Relaxed point defects in Na2PSe3 (C2/m)

Each is one defect in a periodic cell, named by the atoms that it adds and removes. Nearby atoms may have rearranged, and its site needn't be the most stable one. Unless it was free, the lattice is the bulk crystal's, which may come from another functional.

One P vacancy (Na16P7Se24, charge +1), loosely relaxed in r2SCAN+rVV10:
47
Lattice="-5.0742 -5.8575 7.8553 -5.0742 5.8575 7.8553 -8.8453 -5.8575 -6.7772" pbc="T T T"
Na -9.673 -3.813 -2.963
Se -8.559 -5.909 -1.183
Se -8.065 -1.866 -1.165
Se -11.713 -7.691 -0.752
Se -11.674 -4.039 -0.778
P -10.573 -5.877 -0.308
Na -3.511 -1.966 0.2
Na -6.969 -4.014 0.556
Na -10.299 -1.903 0.645
Na -13.916 -4.16 1.095
P -6.838 -0.031 1.668
P -10.307 -5.858 1.966
Se -1.888 -0.182 2.034
Se -5.735 -1.852 2.149
Se -13.638 -0.207 2.241
Se -9.131 -7.632 2.448
Se -9.29 -3.966 2.419
Se -8.885 -0.036 2.483
Se -12.723 -9.85 2.746
Se -12.317 -5.922 2.845
Na -4.321 -3.722 4.039
Na -7.751 -2.125 4.304
Na -7.777 2.042 4.342
Na -11.079 -7.969 4.627
Na -11.147 -3.858 4.648
Na -14.878 -2.269 5.032
Se -6.627 -0.037 6.129
Se -6.325 -4.102 6.23
Se -6.184 3.93 6.271
Se -10.05 -5.839 6.458
Se -9.695 -1.923 6.534
Se -9.8 1.725 6.484
Se -13.205 -4.048 6.75
Se -17.049 -5.826 6.937
P -8.648 -0.057 6.991
P -12.103 -5.88 7.239
Na -5.104 -1.923 7.862
Na -8.518 -4 8.258
Na -11.985 -1.919 8.374
Na -15.462 -3.911 8.704
P -8.408 -0.022 9.277
Se -7.361 1.863 9.734
Se -7.258 -1.802 9.805
Se -10.849 -4.058 10.055
Se -10.432 -0.038 10.123
Na -9.311 -2.158 11.895
P -10.251 -0.03 14.462

One P vacancy (Na16P7Se24, charge -1), loosely relaxed in r2SCAN+rVV10:
47
Lattice="-5.0742 -5.8575 7.8553 -5.0742 5.8575 7.8553 -8.8453 -5.8575 -6.7772" pbc="T T T"
Se -9.353 -5.859 -4.771
Na -9.585 -3.589 -2.735
Se -8.536 -5.882 -1.02
Se -8.195 -1.813 -0.944
Se -11.705 -7.678 -0.817
Se -11.676 -4.026 -0.831
P -10.597 -5.859 -0.288
Na -3.373 -1.937 0.087
Na -6.982 -3.943 0.621
Na -10.663 -1.793 0.861
P -6.756 -0.004 1.715
P -10.444 -5.854 1.986
Se -5.631 -1.82 2.157
Se -9.392 -7.715 2.474
Se -9.372 -4.002 2.461
Se -8.787 0.004 2.566
Se -12.495 -5.836 2.756
Se -12.963 -9.864 2.882
Se -13.031 -1.906 2.881
Na -4.255 -3.808 4.026
Na -7.719 -2.213 4.331
Na -7.699 2.199 4.333
Na -11.415 -8.004 4.607
Na -11.401 -3.699 4.595
Na -14.702 -2.324 5.132
Se -6.267 -4.036 6.004
Se -6.285 4.064 5.984
Se -6.71 -0.018 6.09
Se -10.156 -5.872 6.365
Se -9.882 -1.787 6.444
Se -9.831 1.842 6.457
Se -16.94 -5.85 6.696
Se -13.225 -4.014 6.919
P -8.735 0.01 6.918
P -12.132 -5.857 7.317
Na -5.183 1.99 7.693
Na -5.17 -2.004 7.757
Na -8.492 -3.897 7.88
Na -12.048 -1.907 8.529
Na -15.722 -4.064 8.697
P -8.482 -0.003 9.197
Se -7.36 -1.828 9.676
Se -7.317 1.794 9.68
Se -10.684 -4.059 10.016
Se -10.488 0.016 10.079
Na -9.32 -2.033 11.885
P -10.128 0.004 14.563

One P vacancy (Na16P7Se24, charge -3), loosely relaxed in r2SCAN+rVV10:
47
Lattice="-5.0742 -5.8575 7.8553 -5.0742 5.8575 7.8553 -8.8453 -5.8575 -6.7772" pbc="T T T"
Na -9.534 -4.389 -3.295
Se -8.478 -5.92 -1.08
Se -8.241 -1.757 -1.051
Se -11.559 -3.978 -0.911
Se -11.662 -7.62 -0.718
P -10.52 -5.807 -0.302
Na -3.357 -1.954 -0.08
Na -7.006 -3.924 0.539
Na -10.789 -1.624 0.87
Na -13.836 -7.967 1.191
P -6.762 -0.014 1.701
P -10.359 -5.673 1.975
Se -1.582 -0.8 1.99
Se -5.616 -1.836 2.074
Se -9.395 -3.728 2.389
Se -9.118 -7.359 2.571
Se -8.78 0.032 2.582
Se -12.4 -5.671 2.729
Se -12.55 -9.725 2.906
Se -13.293 -1.806 2.878
Na -4.376 -3.81 4.016
Na -7.677 -2.184 4.322
Na -7.67 2.143 4.38
Na -11.44 -7.846 4.48
Na -11.501 -3.479 4.537
Na -14.878 -2.599 5.108
Se -6.21 4.086 5.89
Se -6.308 -3.986 6.065
Se -6.643 -0.046 6.167
Se -10.165 -5.784 6.369
Se -9.859 1.672 6.365
Se -9.71 -1.975 6.522
Se -17.011 -5.662 6.84
Se -13.235 -3.99 6.949
P -8.691 -0.078 6.954
P -12.152 -5.859 7.301
Na -5.169 2.065 7.741
Na -8.285 -4.103 8.16
Na -11.993 -1.936 8.455
Na -15.62 -3.852 8.91
P -8.486 -0.054 9.22
Se -7.524 1.872 9.646
Se -7.265 -1.8 9.771
Se -10.699 -4.07 10.054
Se -10.526 -0.085 10.053
Na -9.151 -1.926 11.954
P -10.202 0.077 14.725

One P vacancy (Na16P7Se24, charge -5), loosely relaxed in r2SCAN+rVV10:
47
Lattice="-5.0742 -5.8575 7.8553 -5.0742 5.8575 7.8553 -8.8453 -5.8575 -6.7772" pbc="T T T"
Na -9.655 -4.191 -3.404
Se -8.447 -5.854 -1.208
Se -8.272 -1.811 -1.08
Se -11.526 -7.709 -0.833
Se -11.531 -4.011 -0.84
P -10.473 -5.858 -0.365
Na -3.394 -1.817 0.176
Na -6.968 -3.943 0.444
Na -10.581 -1.845 0.963
Na -13.818 -8.034 1.19
Na -13.82 -3.672 1.181
P -6.887 -0.004 1.707
P -10.249 -5.857 1.914
Se -2.508 -0.024 2.037
Se -5.842 -1.883 2.144
Se -9.1 -7.649 2.415
Se -9.098 -4.064 2.41
Se -8.891 -0.002 2.603
Se -12.291 -5.855 2.66
Se -12.542 -9.803 2.881
Se -12.541 -1.9 2.871
Na -4.25 -3.841 4.151
Na -7.687 -2.176 4.412
Na -7.693 2.174 4.411
Na -11.384 -7.976 4.473
Na -11.387 -3.725 4.467
Na -14.715 -1.695 4.471
Se -6.276 -4.012 6.127
Se -6.271 4.014 6.113
Se -6.597 0.003 6.228
Se -10.237 -5.85 6.378
Se -9.746 -1.825 6.481
Se -9.757 1.808 6.47
Se -13.35 -4.041 6.781
Se -17.053 -5.851 6.988
P -8.642 -0.003 7.007
P -12.249 -5.855 7.274
Na -8.461 -4.042 8.059
Na -12.039 -1.921 8.307
Na -15.658 -4.014 8.822
P -8.446 0.004 9.284
Se -7.403 -1.873 9.769
Se -7.424 1.895 9.76
Se -10.915 -3.983 10.008
Se -10.522 -0.006 10.044
Na -9.308 -2.011 12.007
P -10.226 0 14.974

One P vacancy (Na16P7Se24, charge -2, atomic moments summing to 0.6 μB), relaxed in r2SCAN+rVV10:
47
Lattice="-5.0742 -5.8575 7.8553 -5.0742 5.8575 7.8553 -8.8453 -5.8575 -6.7772" pbc="T T T"
Na -9.681 -4.261 -3.194
Se -8.568 -5.913 -1.074
Se -8.172 -1.794 -1.134
Se -11.68 -4.022 -0.864
Se -11.7 -7.681 -0.664
P -10.599 -5.831 -0.26
Na -3.369 -1.952 -0.092
Na -7.003 -3.952 0.532
Na -10.55 -1.706 0.639
Na -13.889 -8.061 1.186
P -6.74 -0.028 1.642
P -10.385 -5.713 2.007
Se -5.6 -1.847 2.037
Se -1.716 -0.696 2.02
Se -9.421 -3.766 2.397
Se -8.764 -0.013 2.521
Se -9.16 -7.431 2.559
Se -12.425 -5.757 2.797
Se -12.563 -10.009 2.942
Se -13.297 -1.192 2.983
Na -4.349 -3.781 4.037
Na -7.659 -2.145 4.308
Na -7.631 2.094 4.379
Na -11.35 -8.01 4.493
Na -11.467 -3.488 4.53
Na -14.883 -2.476 5.144
Se -6.364 -3.992 6.015
Se -6.189 4.037 5.952
Se -6.603 -0.031 6.195
Se -10.137 -5.784 6.314
Se -9.821 1.689 6.392
Se -9.7 -1.946 6.513
Se -17.029 -5.663 6.891
Se -13.231 -4 6.885
P -8.654 -0.07 6.953
P -12.121 -5.86 7.234
Na -5.119 2.131 7.854
Na -8.337 -4.088 8.121
Na -11.987 -1.924 8.437
Na -15.581 -3.911 8.868
P -8.435 -0.034 9.224
Se -7.471 1.905 9.673
Se -7.272 -1.814 9.79
Se -10.705 -4.076 10.018
Se -10.472 -0.056 10.051
Na -9.172 -1.899 11.964
P -10.26 0.083 14.691

One P vacancy (Na16P7Se24, charge -4, atomic moments summing to 0.6 μB), loosely relaxed in r2SCAN+rVV10:
47
Lattice="-5.0742 -5.8575 7.8553 -5.0742 5.8575 7.8553 -8.8453 -5.8575 -6.7772" pbc="T T T"
Se -7.372 -4.3 -4.883
Na -9.703 -4.182 -3.341
Se -8.529 -5.852 -1.153
Se -8.252 -1.815 -1.128
Se -11.605 -7.712 -0.767
Se -11.629 -4.021 -0.775
P -10.554 -5.86 -0.298
Na -3.403 -1.802 0.143
Na -6.99 -3.951 0.462
Na -10.555 -1.806 0.872
Na -13.806 -8.177 1.254
Na -13.82 -3.51 1.263
P -6.885 -0.001 1.663
P -10.311 -5.852 1.972
Se -5.832 -1.87 2.092
Se -2.471 -0.063 2.06
Se -9.18 -7.661 2.441
Se -9.182 -4.04 2.431
Se -8.886 -0.004 2.567
Se -12.354 -5.852 2.764
Se -12.415 -1.542 2.969
Na -4.263 -3.772 4.098
Na -7.676 -2.123 4.389
Na -7.676 2.13 4.389
Na -11.345 -8.108 4.498
Na -11.328 -3.595 4.505
Na -14.721 -1.735 4.544
Se -6.272 4.024 6.04
Se -6.291 -4.022 6.067
Se -6.568 0.007 6.24
Se -10.213 -5.843 6.319
Se -9.713 -1.835 6.514
Se -9.742 1.798 6.485
Se -13.331 -4.045 6.737
Se -17.09 -5.837 6.883
P -8.611 -0.005 7.008
P -12.214 -5.858 7.225
Na -8.449 -4.073 8.072
Na -12.062 -1.919 8.315
Na -15.622 -4.054 8.756
P -8.404 0.01 9.282
Se -7.426 1.938 9.75
Se -7.373 -1.883 9.766
Se -10.897 -3.993 9.96
Se -10.477 -0.009 10.045
Na -9.294 -2.059 11.951
P -10.265 0.001 14.834

One Se vacancy (Na16P8Se23, charge +2), relaxed in r2SCAN+rVV10:
47
Lattice="-5.0742 -5.8575 7.8553 -5.0742 5.8575 7.8553 -8.8453 -5.8575 -6.7772" pbc="T T T"
Na -9.703 -3.667 -2.878
Se -8.551 -5.774 -1.19
Se -8 -1.903 -1.136
Se -11.57 -7.764 -0.787
Se -11.776 -4.114 -0.829
P -10.564 -5.873 -0.322
Na -3.738 -1.966 0.315
Na -10.384 -1.913 0.583
Na -7 -4.007 0.686
Na -13.797 -4.14 1.28
P -6.914 0.016 1.682
P -14.277 -0.744 1.753
Se -1.958 -0.089 1.946
P -10.296 -5.855 1.959
Se -5.823 -1.786 2.238
Se -9.026 -7.567 2.448
Se -9.371 -3.928 2.42
Se -8.981 -0.063 2.44
Se -12.578 -1.66 2.645
Se -12.297 -6.064 2.843
Na -4.296 -3.568 3.983
Na -7.833 -2.029 4.298
Na -7.946 1.963 4.318
Na -11.248 -3.876 4.615
Na -10.944 -7.856 4.683
Na -14.632 -2.117 4.914
Se -6.648 0.117 6.142
Se -6.355 -3.909 6.248
Se -10.05 -5.771 6.502
Se -9.668 -1.887 6.515
Se -9.889 1.737 6.536
Se -6.223 4.078 6.527
P -5.108 -5.596 6.607
Se -13.263 -4.091 6.698
Se -17.035 -5.679 6.89
P -8.66 -0.01 7.011
P -12.115 -5.863 7.248
Na -5.057 -1.734 7.726
Na -8.631 -3.921 8.278
Na -11.991 -1.873 8.267
Na -15.3 -3.85 8.703
P -8.383 0.011 9.288
Se -7.343 1.89 9.743
Se -7.212 -1.793 9.762
Se -10.98 -3.971 10.07
Se -10.396 -0.055 10.161
Na -9.256 -2.168 11.863

One Se vacancy (Na16P8Se23, charge -2), relaxed in r2SCAN+rVV10:
47
Lattice="-5.0742 -5.8575 7.8553 -5.0742 5.8575 7.8553 -8.8453 -5.8575 -6.7772" pbc="T T T"
P -8.636 -5.693 -5.566
Na -9.917 -4.046 -3.007
Se -8.355 -2.079 -1.835
Se -8.554 -5.965 -1.15
Se -11.78 -4.181 -0.798
Se -11.64 -7.816 -0.732
P -10.577 -5.936 -0.319
Na -3.57 -1.892 0.181
Na -7.081 -3.722 0.355
Na -10.283 -1.853 0.557
Na -13.886 -3.864 1.238
P -6.697 0.267 1.647
P -10.308 -5.87 1.938
Se -1.895 -0.188 1.944
Se -5.746 -1.739 2.178
Se -9.167 -7.686 2.434
Se -9.251 -3.999 2.382
Se -8.808 0.081 2.529
Se -12.535 -1.691 2.698
Se -12.323 -5.924 2.795
Na -4.423 -3.621 4.038
Na -7.718 -1.965 4.279
Na -7.777 2.142 4.412
Na -11.106 -7.945 4.535
Na -11.226 -3.807 4.626
Na -14.612 -2.242 4.861
Se -6.621 0.079 6.204
Se -6.188 4.039 6.255
Se -10.21 -5.937 6.4
Se -6.382 -4.019 6.355
Se -9.667 -1.918 6.533
Se -9.836 1.754 6.453
Se -13.261 -4.151 6.642
Se -17.096 -5.681 6.995
P -8.664 -0.018 7.001
P -12.34 -6.17 7.215
Na -5.112 -1.85 7.853
Na -8.679 -4.061 8.357
Na -11.928 -2.15 8.458
Na -15.301 -3.994 8.617
P -8.471 0.047 9.277
Se -7.428 1.923 9.731
Se -7.298 -1.714 9.831
Se -10.517 0.071 10.051
Se -10.646 -3.882 10.559
Na -9.29 -1.867 11.987
P -10.264 0.048 14.697

One Se vacancy (Na16P8Se23, charge +1, atomic moments summing to 0.6 μB), relaxed in r2SCAN+rVV10:
47
Lattice="-5.0742 -5.8575 7.8553 -5.0742 5.8575 7.8553 -8.8453 -5.8575 -6.7772" pbc="T T T"
Na -9.755 -3.662 -2.87
Se -8.565 -5.736 -1.147
Se -8.029 -1.908 -1.101
Se -11.596 -7.741 -0.795
Se -11.776 -4.073 -0.772
P -10.587 -5.855 -0.299
Na -3.54 -1.909 0.161
Na -6.931 -3.962 0.686
Na -10.399 -1.95 0.754
P -6.825 0.009 1.66
P -10.346 -5.865 1.97
P -14.093 -0.779 2.041
Se -1.925 -0.028 2.011
Se -5.66 -1.757 2.188
Se -9.204 -7.679 2.411
Se -9.285 -4.022 2.467
Se -8.865 -0.091 2.471
Se -12.379 -5.907 2.81
Se -12.229 -0.924 3.109
Na -4.301 -3.803 4.079
Na -7.684 -2.132 4.334
Na -7.87 2.051 4.277
Na -11.319 -3.691 4.542
Na -11.064 -7.811 4.655
Na -14.641 -2.026 4.955
Se -6.329 3.973 6.041
Se -6.658 0.081 6.101
Se -10.089 -5.731 6.411
Se -6.256 -4.073 6.353
Se -9.689 -1.889 6.471
Se -9.881 1.747 6.489
Se -13.324 -4.109 6.71
Se -17.071 -5.89 6.987
P -8.677 -0.013 6.962
P -12.12 -5.858 7.231
Na -5.078 -1.756 7.726
Na -5.142 1.906 7.901
Na -8.583 -3.944 8.208
Na -12.055 -1.894 8.252
Na -15.445 -4.009 8.677
P -8.42 -0.002 9.248
Se -7.251 -1.804 9.733
Se -7.401 1.875 9.756
Se -10.923 -3.95 9.992
Se -10.436 -0.092 10.106
Na -9.324 -2.195 11.854
P -10.275 -0.093 14.522

One interstitial P atom (Na16P9Se24, charge +1), loosely relaxed in r2SCAN+rVV10:
49
Lattice="-5.0742 -5.8575 7.8553 -5.0742 5.8575 7.8553 -8.8453 -5.8575 -6.7772" pbc="T T T"
P -8.791 -5.83 -5.681
Na -9.875 -3.743 -3.02
Se -8.626 -5.755 -1.231
Se -8.233 -1.908 -1.22
Se -11.599 -7.772 -0.819
Se -11.857 -4.13 -0.767
P -10.615 -5.887 -0.321
Na -3.562 -1.902 0.017
Na -7.094 -3.988 0.572
Na -10.558 -1.866 0.663
P -7.01 -0.174 1.569
Se -2.021 -0.151 1.904
P -10.386 -5.831 1.958
Se -5.793 -1.881 2.075
Se -9.416 -3.922 2.407
Se -9.161 -7.575 2.465
Se -8.966 -0.068 2.532
Se -12.949 -9.782 2.706
Se -12.735 -1.758 2.7
Se -12.418 -5.959 2.772
Se -4.346 1.258 3.152
Na -4.396 -3.731 4.036
Na -7.777 -2.12 4.31
Na -7.934 2.213 4.397
Na -11.253 -7.979 4.553
Na -11.387 -3.76 4.603
Na -14.725 -2.142 4.875
Se -6.434 -4.102 6.148
Se -6.73 0.128 6.071
Se -6.163 3.961 6.157
Se -10.231 -5.778 6.426
Se -9.982 1.762 6.433
Se -9.752 -1.872 6.492
Se -13.41 -4.08 6.832
P -8.749 0.032 6.933
Se -17.095 -5.675 6.987
P -12.287 -5.921 7.184
Na -5.133 -1.863 7.625
Na -5.182 1.883 7.997
Na -8.461 -3.831 8.146
Na -12.11 -1.769 8.226
Na -15.59 -3.905 8.857
P -8.489 0.084 9.204
Se -7.192 -1.601 9.687
Se -7.542 1.997 9.695
P -11.097 -4.084 9.843
Se -10.513 -0.047 10.052
Na -9.179 -1.819 11.893
P -10.303 0.013 14.527

One interstitial P atom (Na16P9Se24, charge +3), relaxed in r2SCAN+rVV10:
49
Lattice="-5.0742 -5.8575 7.8553 -5.0742 5.8575 7.8553 -8.8453 -5.8575 -6.7772" pbc="T T T"
P -8.719 -5.79 -5.655
Na -9.607 -3.679 -3.017
Se -8.522 -5.769 -1.183
Se -11.722 -7.532 -0.935
Se -11.606 -3.905 -0.854
Se -8.21 -1.795 -0.937
P -10.562 -5.763 -0.389
Na -3.374 -1.83 0.34
Na -6.962 -3.893 0.583
Na -10.493 -1.881 0.907
Na -13.843 -7.785 1.041
Na -13.786 -3.86 0.997
P -6.802 0.222 1.719
P -10.389 -5.803 1.895
Se -1.92 0.159 1.909
Se -9.253 -7.623 2.43
Se -9.257 -4.014 2.51
Se -5.892 -1.616 2.62
Se -12.636 -9.866 2.692
Se -12.417 -5.825 2.721
Se -12.759 -1.788 2.716
Se -8.827 0.018 2.801
Na -4.019 -3.83 4.035
Na -7.736 -5.695 4.27
P -7.748 -1.519 4.254
Na -7.762 2.385 4.334
Na -11.396 -7.916 4.592
Na -11.377 -3.784 4.559
Na -14.757 -1.91 4.832
Se -6.746 -0.066 5.821
Se -6.206 -3.977 6.074
Se -9.816 -1.644 6.185
Se -6.274 4.127 6.156
Se -10.149 -5.866 6.527
Se -9.736 2.019 6.493
Se -13.28 -3.991 6.834
P -8.779 0.124 6.908
Se -16.984 -5.868 6.977
P -12.205 -5.817 7.294
Na -8.547 -3.841 7.945
Na -12.088 -1.779 8.311
Na -15.644 -3.762 8.531
P -8.366 0.039 9.174
Se -7.345 -1.825 9.594
Se -7.217 1.829 9.62
Se -10.82 -3.82 10.005
Se -10.409 0.059 9.989
Na -9.213 -2.053 11.906
P -10.18 0.066 14.546

One interstitial P atom (Na16P9Se24, charge -1), loosely relaxed in r2SCAN+rVV10:
49
Lattice="-5.0742 -5.8575 7.8553 -5.0742 5.8575 7.8553 -8.8453 -5.8575 -6.7772" pbc="T T T"
P -8.851 -5.786 -5.754
Na -9.753 -3.763 -3.012
Se -8.572 -5.807 -1.258
Se -8.128 -1.884 -1.139
Se -11.577 -7.775 -0.864
Se -11.796 -4.119 -0.864
P -10.589 -5.88 -0.377
Na -3.527 -1.836 0.16
Na -6.999 -3.968 0.575
Na -10.534 -1.872 0.652
Na -13.927 -3.964 1.193
P -6.946 0.02 1.639
P -10.369 -5.872 1.895
Se -2.042 0.027 1.916
Se -5.745 -1.756 2.114
Se -9.159 -7.631 2.383
Se -9.347 -4 2.35
P -12.794 -1.69 2.474
Se -12.944 -9.745 2.604
Se -9.028 -0.159 2.593
Se -12.4 -5.993 2.741
Na -4.413 -3.614 4.017
Se -11.477 -1.031 4.122
Na -7.802 -2.102 4.284
Na -7.868 2.058 4.28
Na -11.374 -3.853 4.514
Na -11.213 -8.025 4.554
Na -14.596 -2.03 4.766
Se -6.517 -4.055 6.085
Se -6.603 0.153 6.141
Se -6.254 3.998 6.182
Se -10.146 -5.763 6.361
Se -9.804 1.801 6.521
Se -9.563 -1.851 6.635
Se -13.407 -4.117 6.733
Se -17.181 -5.689 6.864
P -8.602 0.045 7.045
P -12.177 -5.858 7.213
Na -5.152 -1.891 7.627
Na -12.057 -1.901 8.196
Na -8.561 -3.9 8.274
Na -15.568 -4.015 8.81
P -8.42 0.101 9.313
Se -7.221 -1.655 9.81
Se -7.427 1.99 9.789
Se -10.955 -3.971 9.983
Se -10.478 -0.012 10.085
Na -9.35 -2.073 11.879
P -10.37 0.072 14.48

One interstitial P atom (Na16P9Se24, charge -3), loosely relaxed in r2SCAN+rVV10:
49
Lattice="-5.0742 -5.8575 7.8553 -5.0742 5.8575 7.8553 -8.8453 -5.8575 -6.7772" pbc="T T T"
P -8.767 -5.832 -5.651
Na -9.701 -3.631 -3.007
Se -12 -3.998 -1.371
Se -8.616 -5.669 -1.263
Se -8.215 -1.773 -1.125
Se -11.621 -7.633 -0.873
P -10.716 -5.597 -0.349
Na -3.531 -1.84 0.198
Na -10.686 -1.908 0.366
Na -7.203 -3.917 0.566
Na -13.704 -4.08 1.047
Na -13.742 -7.741 1.173
P -6.954 -0.029 1.679
Se -1.964 0.043 1.924
Se -5.835 -1.897 2.116
P -9.941 -5.713 2.167
Se -9.644 -3.5 2.347
Se -12.686 -1.782 2.64
Se -8.909 -0.031 2.651
Se -12.742 -9.877 2.764
Se -12.127 -6.02 2.842
P -8.537 -6.242 3.798
Na -4.256 -3.484 4.056
Na -7.923 -2.329 4.298
Na -7.196 1.675 4.524
Na -11.271 -8.093 4.703
Na -11.413 -3.916 4.652
Na -14.657 -1.965 4.948
Se -9.663 -5.945 5.79
Se -6.231 -3.894 6.277
Se -6.663 -0.317 6.312
Se -6.239 4.093 6.254
Se -9.655 1.79 6.51
Se -9.968 -1.819 6.573
Se -17.088 -5.638 6.923
Se -13.36 -3.979 6.88
P -8.741 -0.086 7.058
P -12.126 -5.808 7.304
Na -8.633 -4.054 7.896
Na -12.288 -1.867 8.635
Na -15.484 -3.722 8.847
P -8.481 0.001 9.301
Se -7.305 1.804 9.723
Se -7.469 -1.888 9.752
Se -10.677 -4.187 9.959
Se -10.538 0.111 10.158
Se -13.911 -2.535 11.069
Na -9.473 -1.932 11.852
P -10.255 0.085 14.561

One interstitial P atom (Na16P9Se24, charge +2, atomic moments summing to 0.5 μB), loosely relaxed in r2SCAN+rVV10:
49
Lattice="-5.0742 -5.8575 7.8553 -5.0742 5.8575 7.8553 -8.8453 -5.8575 -6.7772" pbc="T T T"
P -8.737 -5.806 -5.661
Na -9.574 -3.656 -3.02
Se -8.505 -5.808 -1.172
Se -8.255 -1.75 -0.962
Se -11.739 -7.495 -0.908
Se -11.52 -3.841 -0.821
P -10.542 -5.743 -0.374
Na -3.304 -1.866 0.365
Na -6.942 -3.874 0.534
Na -13.806 -3.885 0.916
Na -10.444 -1.79 1.008
Na -13.878 -7.759 1.077
P -6.976 0.293 1.683
P -10.377 -5.771 1.908
Se -1.936 0.204 1.898
Se -9.316 -7.627 2.454
Se -9.206 -4.003 2.488
Se -8.974 0.309 2.534
Se -12.633 -9.886 2.653
Se -12.403 -5.747 2.736
Se -12.823 -1.827 2.71
Se -5.976 -1.599 2.651
Na -4.004 -3.825 4.032
Na -7.761 -5.728 4.306
P -7.506 -1.711 4.317
Na -7.719 2.264 4.294
Na -11.403 -7.914 4.604
Na -11.237 -3.702 4.566
Na -14.785 -1.908 4.836
Se -6.756 -0.122 5.899
Se -6.169 -3.987 6.052
Se -6.295 4.126 6.15
Se -10.017 -1.647 6.398
Se -10.136 -5.946 6.537
Se -9.671 2.028 6.496
Se -13.204 -3.943 6.712
P -8.835 0.06 6.909
Se -16.99 -5.914 6.963
P -12.203 -5.795 7.27
Na -8.592 -3.837 7.873
Na -12.102 -1.796 8.44
Na -15.565 -3.802 8.486
P -8.38 0.011 9.167
Se -7.394 -1.88 9.595
Se -7.159 1.756 9.628
Se -10.778 -3.883 9.982
Se -10.395 0.121 10.039
Na -9.26 -2.083 11.882
P -10.173 0.053 14.546

One interstitial P atom (Na16P9Se24, charge -2, atomic moments summing to 0.5 μB), loosely relaxed in r2SCAN+rVV10:
49
Lattice="-5.0742 -5.8575 7.8553 -5.0742 5.8575 7.8553 -8.8453 -5.8575 -6.7772" pbc="T T T"
P -8.778 -5.829 -5.649
Na -9.657 -3.663 -2.962
Se -8.561 -5.758 -1.152
Se -11.853 -4.011 -1.13
Se -8.148 -1.786 -1.114
Se -11.598 -7.658 -0.744
P -10.624 -5.698 -0.296
Na -3.536 -1.836 0.165
Na -10.603 -1.753 0.407
Na -7.119 -3.922 0.583
Na -13.849 -4.019 1.052
Na -13.826 -7.748 1.227
P -6.91 -0.052 1.688
Se -1.972 0.046 1.933
P -10.182 -5.56 2.123
Se -5.787 -1.911 2.125
Se -9.659 -3.429 2.313
Se -12.716 -1.783 2.628
Se -8.88 -0.074 2.639
Se -12.734 -9.891 2.771
Se -12.284 -5.887 2.844
P -8.604 -6.231 3.598
Na -4.28 -3.508 4.052
Na -7.884 -2.334 4.308
Na -7.338 1.719 4.5
Na -11.28 -8.072 4.649
Na -11.413 -3.791 4.676
Na -14.671 -2.024 4.949
Se -9.652 -5.917 5.624
Se -6.252 4.105 6.214
Se -6.242 -3.885 6.275
Se -6.657 -0.264 6.297
Se -9.934 -1.817 6.549
Se -9.684 1.79 6.498
Se -17.112 -5.634 6.904
Se -13.312 -4.018 6.888
P -8.731 -0.07 7.054
P -12.049 -5.825 7.304
Na -8.652 -4.068 7.88
Na -12.144 -1.975 8.628
Na -15.481 -3.88 8.823
P -8.483 -0.011 9.309
Se -7.338 1.813 9.739
Se -7.47 -1.904 9.764
Se -10.645 -4.213 10.015
Se -10.532 0.071 10.156
Se -13.98 -2.515 10.901
Na -9.432 -1.981 11.884
P -10.275 0.095 14.559

One interstitial Se atom (Na16P8Se25, charge +2), loosely relaxed in r2SCAN+rVV10:
49
Lattice="-5.0742 -5.8575 7.8553 -5.0742 5.8575 7.8553 -8.8453 -5.8575 -6.7772" pbc="T T T"
P -8.805 -5.866 -5.712
Na -9.629 -3.758 -2.992
Se -8.462 -5.86 -1.124
Se -8.241 -1.846 -1.053
Se -11.558 -7.698 -0.696
Se -11.55 -4.014 -0.684
P -10.465 -5.86 -0.271
Na -3.568 -1.903 0.29
Na -6.856 -3.963 0.501
Na -10.408 -1.813 0.84
P -6.9 -0.002 1.678
Se -1.962 -0.011 1.921
P -10.314 -5.862 2.026
Se -5.807 -1.831 2.183
Se -8.937 -0.002 2.524
Se -12.786 -9.886 2.571
Se -9.031 -7.593 2.644
Se -9.045 -4.124 2.647
Se -12.79 -1.851 2.557
Se -12.308 -5.866 2.856
Na -4.211 -3.68 3.953
Se -7.757 -5.86 4.326
Na -7.742 -1.88 4.323
Na -7.755 1.872 4.327
Na -11.285 -8.043 4.703
Na -11.308 -3.671 4.698
Na -14.705 -2.112 4.861
Se -6.464 -4.128 6.007
Se -6.458 4.117 5.999
Se -6.556 -0.004 6.124
Se -10.225 -5.852 6.408
Se -9.681 -1.843 6.461
Se -9.691 1.816 6.465
Se -13.326 -4.013 6.806
Se -17.112 -5.862 6.872
P -8.593 -0.01 6.971
P -12.243 -5.855 7.276
Na -5.08 -1.826 7.819
Na -5.092 1.812 7.814
Na -8.64 -3.963 8.158
Na -11.922 -1.91 8.346
Na -15.499 -4.047 8.688
P -8.335 -0.007 9.231
Se -7.251 -1.848 9.706
Se -7.263 1.842 9.702
Se -10.887 -4.028 10.046
Se -10.353 -0.012 10.102
Na -9.274 -2.196 11.813
P -10.261 -0.006 14.479
